Relaxed crystal structures

Cu3Ag (P4/nmm), relaxed in r2SCAN:
{"group": "P4/nmm", "origin": 2, "cell": {"a": 2.756, "c": 13.611}, "sites": [["Cu", "2c", 0.25, 0.25, 0.056], ["Cu", "2c", 0.25, 0.25, 0.2799], ["Cu", "2c", 0.25, 0.25, 0.8322], ["Ag", "2c", 0.25, 0.25, 0.5812]]}

IrCu3 (R-3m), relaxed in r2SCAN:
{"group": "R-3m", "cell": {"a": 2.634, "c": 49.668}, "sites": [["Ir", "6c", 0, 0, 0.311], ["Cu", "6c", 0, 0, 0.0659], ["Cu", "6c", 0, 0, 0.4395], ["Cu", "6c", 0, 0, 0.1868]]}

Cu3Al (Pmmn), relaxed in revTPSS:
{"group": "Pmmn", "origin": 2, "cell": {"a": 4.173, "b": 5.098, "c": 4.479}, "sites": [["Cu", "2a", 0.25, 0.25, 0.1672], ["Cu", "4e", 0.25, 0.001, 0.6623], ["Al", "2b", 0.25, 0.75, 0.1626]]}
